Relaxed structures from a DFT study of gaseous YF2; name: yttrium difluoride

They can include metastable forms and fragments. An ion may have rearranged or come apart. Learned potentials proposed many of the starting structures.

The neutral form of YF2 (2 F and 1 Y atoms, doublet), relaxed in ωB97X-D3(BJ):
3
pbc="F F F"
Y 0.289 0.58 0.24
F -1.558 0.066 0.724
F 1.269 -0.646 -0.963

The cation of YF2 (2 F and 1 Y atoms, charge +1, singlet), relaxed in ωB97X-D3(BJ):
3
pbc="F F F"
Y 0.276 0.606 0.216
F -1.486 0.026 0.695
F 1.21 -0.632 -0.911

The anion of YF2 (2 F and 1 Y atoms, charge -1, singlet), relaxed in ωB97X-D3(BJ):
3
pbc="F F F"
Y 0.275 0.657 0.192
F -1.563 0.021 0.749
F 1.288 -0.678 -0.941
